Relaxed structures: Pnma GeSe(100) on Fm-3m SrO(100)

4 cells of GeSe(100) on 5 of SrO(100), with [010] along [011]; the film is strained by −0.4% and −3.8% in the plane and +0.9% along its normal. The learned potential PET-MAD placed the film on the substrate, for up to three pairs of terminations. DFT then relaxed up to 6 Å on each side of the interface, with the rest of the substrate held and the rest of the film rigid, and the same atoms of each slab alone.

The interface (40 Ge, 35 O, 40 Se and 35 Sr atoms), relaxed in r2SCAN+rVV10:
150
Lattice="3.6408 0 0 0 18.2039 0 0 0 57.6" pbc="T T F"
Sr 3.64 0 7.113
Sr 3.64 3.641 7.113
Sr 3.64 7.282 7.113
Sr 3.64 10.922 7.113
Sr 3.64 14.563 7.113
O 1.819 1.816 7.184
O 1.819 5.457 7.184
O 1.819 9.098 7.184
O 1.819 12.738 7.184
O 1.819 16.379 7.184
O 3.639 0.001 9.664
Sr 1.821 1.822 9.663
O 3.639 3.642 9.664
Sr 1.821 5.463 9.663
O 3.639 7.283 9.664
Sr 1.821 9.104 9.663
O 3.639 10.924 9.664
Sr 1.821 12.744 9.663
O 3.639 14.565 9.664
Sr 1.821 16.385 9.663
Sr 0 0 12.244
O 1.82 1.82 12.244
Sr 0 3.641 12.244
O 1.82 5.461 12.244
Sr 0 7.282 12.244
O 1.82 9.102 12.244
Sr 0 10.922 12.244
O 1.82 12.743 12.244
Sr 0 14.563 12.244
O 1.82 16.384 12.244
O 0 0 14.819
Sr 1.82 1.82 14.819
O 0 3.641 14.819
Sr 1.82 5.461 14.819
O 0 7.282 14.819
Sr 1.82 9.102 14.819
O 0 10.922 14.819
Sr 1.82 12.743 14.819
O 0 14.563 14.819
Sr 1.82 16.384 14.819
Sr 0 0 17.393
O 1.82 1.82 17.393
Sr 0 3.641 17.393
O 1.82 5.461 17.393
Sr 0 7.282 17.393
O 1.82 9.102 17.393
Sr 0 10.922 17.393
O 1.82 12.743 17.393
Sr 0 14.563 17.393
O 1.82 16.384 17.393
O 0.001 0.012 19.936
Sr 1.821 1.768 19.938
O 0.001 14.565 19.94
Sr 1.821 16.359 19.93
O 0.001 3.685 20.035
Sr 1.822 5.468 20.023
Sr 1.822 9.17 19.97
O 0.002 10.916 19.968
Sr 1.822 12.759 19.95
O 0.001 7.249 20.089
O 1.822 16.367 22.348
O 1.822 1.748 22.377
O 1.823 9.157 22.415
O 1.823 12.784 22.369
Sr 0.002 14.576 22.526
Sr 0.002 18.085 22.52
Sr 0.002 3.395 22.554
Sr 0.002 7.584 22.614
Sr 0.002 11.084 22.626
O 1.824 5.342 22.82
Ge 1.825 5.748 24.653
Se 0.006 4.178 25.526
Ge 1.827 1.544 25.598
Ge 1.828 10.384 25.563
Ge 1.828 15.127 25.649
Se 0.008 8.705 25.786
Se 0.008 13.371 25.771
Se 0.007 17.962 25.785
Se 1.826 6.389 28.042
Se 1.829 11.01 28.027
Se 1.827 2.095 28.072
Se 1.828 15.659 28.109
Ge 0.005 3.882 28.171
Ge 0.008 12.726 28.292
Ge 0.007 17.41 28.309
Ge 0.006 8.004 28.426
Ge 1.832 0.299 31.053
Ge 1.832 4.85 31.053
Ge 1.832 9.401 31.053
Ge 1.832 13.952 31.053
Se 0.009 2.014 31.322
Se 0.009 6.565 31.322
Se 0.009 11.116 31.322
Se 0.009 15.667 31.322
Se 1.829 4.29 33.579
Se 1.829 8.841 33.579
Se 1.829 13.392 33.579
Se 1.829 17.943 33.579
Ge 0.008 2.572 33.848
Ge 0.008 7.123 33.848
Ge 0.008 11.674 33.848
Ge 0.008 16.225 33.848
Ge 1.825 1.51 36.555
Ge 1.825 6.061 36.555
Ge 1.825 10.612 36.555
Ge 1.825 15.163 36.555
Se 0.007 4.346 36.829
Se 0.007 8.897 36.829
Se 0.007 13.448 36.829
Se 0.007 17.999 36.829
Se 1.829 2.071 39.078
Se 1.829 6.622 39.078
Se 1.829 11.173 39.078
Se 1.829 15.724 39.078
Ge 0.01 3.789 39.351
Ge 0.01 8.34 39.351
Ge 0.01 12.891 39.351
Ge 0.01 17.442 39.351
Ge 1.832 0.299 42.06
Ge 1.832 4.85 42.06
Ge 1.832 9.401 42.06
Ge 1.832 13.952 42.06
Se 0.009 2.014 42.33
Se 0.009 6.565 42.33
Se 0.009 11.116 42.33
Se 0.009 15.667 42.33
Se 1.829 4.29 44.586
Se 1.829 8.841 44.586
Se 1.829 13.392 44.586
Se 1.829 17.943 44.586
Ge 0.008 2.572 44.855
Ge 0.008 7.123 44.855
Ge 0.008 11.674 44.855
Ge 0.008 16.225 44.855
Ge 1.807 1.52 47.708
Ge 1.807 6.071 47.708
Ge 1.807 10.622 47.708
Ge 1.807 15.173 47.708
Se 3.63 4.334 47.926
Se 3.63 8.885 47.926
Se 3.63 13.436 47.926
Se 3.63 17.987 47.926
Se 1.81 2.074 50.206
Se 1.81 6.625 50.206
Se 1.81 11.176 50.206
Se 1.81 15.727 50.206
Ge 3.63 3.808 50.422
Ge 3.63 8.359 50.422
Ge 3.63 12.91 50.422
Ge 3.63 17.461 50.422

The strained slab of Pnma GeSe(100) alone (40 Ge and 40 Se atoms), relaxed in r2SCAN+rVV10:
80
Lattice="3.6408 0 0 0 18.2039 0 0 0 38.4" pbc="T T F"
Ge 1.824 1.541 6.771
Ge 1.822 6.093 6.77
Ge 1.824 10.644 6.77
Ge 1.822 15.194 6.771
Se 0.001 4.359 6.97
Se 0.004 8.91 6.969
Se 0.002 13.46 6.969
Se 0.004 18.012 6.97
Se 1.822 2.073 9.257
Se 1.824 6.624 9.257
Se 1.822 11.175 9.256
Se 1.824 15.726 9.257
Ge 0.002 3.809 9.474
Ge 0.003 8.36 9.473
Ge 0.002 12.911 9.473
Ge 0.003 17.462 9.474
Ge 1.852 0.305 12.298
Ge 1.852 4.856 12.298
Ge 1.852 9.407 12.298
Ge 1.852 13.958 12.298
Se 0.03 2.02 12.567
Se 0.03 6.571 12.567
Se 0.03 11.122 12.567
Se 0.03 15.673 12.567
Se 1.85 4.296 14.824
Se 1.85 8.847 14.824
Se 1.85 13.398 14.824
Se 1.85 17.949 14.824
Ge 0.028 2.578 15.093
Ge 0.028 7.129 15.093
Ge 0.028 11.68 15.093
Ge 0.028 16.231 15.093
Ge 1.846 1.516 17.8
Ge 1.846 6.067 17.8
Ge 1.846 10.618 17.8
Ge 1.846 15.169 17.8
Se 0.028 4.352 18.075
Se 0.028 8.903 18.075
Se 0.028 13.454 18.075
Se 0.028 18.005 18.075
Se 1.849 2.077 20.323
Se 1.849 6.628 20.323
Se 1.849 11.179 20.323
Se 1.849 15.73 20.323
Ge 0.03 3.795 20.596
Ge 0.03 8.346 20.596
Ge 0.03 12.897 20.596
Ge 0.03 17.448 20.596
Ge 1.852 0.305 23.305
Ge 1.852 4.856 23.305
Ge 1.852 9.407 23.305
Ge 1.852 13.958 23.305
Se 0.03 2.02 23.575
Se 0.03 6.571 23.575
Se 0.03 11.122 23.575
Se 0.03 15.673 23.575
Se 1.85 4.296 25.831
Se 1.85 8.847 25.831
Se 1.85 13.398 25.831
Se 1.85 17.949 25.831
Ge 0.028 2.578 26.1
Ge 0.028 7.129 26.1
Ge 0.028 11.68 26.1
Ge 0.028 16.231 26.1
Ge 1.828 1.526 28.953
Ge 1.828 6.077 28.953
Ge 1.828 10.628 28.953
Ge 1.828 15.179 28.953
Se 0.01 4.34 29.171
Se 0.01 8.891 29.171
Se 0.01 13.442 29.171
Se 0.01 17.993 29.171
Se 1.83 2.08 31.451
Se 1.83 6.631 31.451
Se 1.83 11.182 31.451
Se 1.83 15.733 31.451
Ge 0.009 3.814 31.667
Ge 0.009 8.365 31.667
Ge 0.009 12.916 31.667
Ge 0.009 17.467 31.667
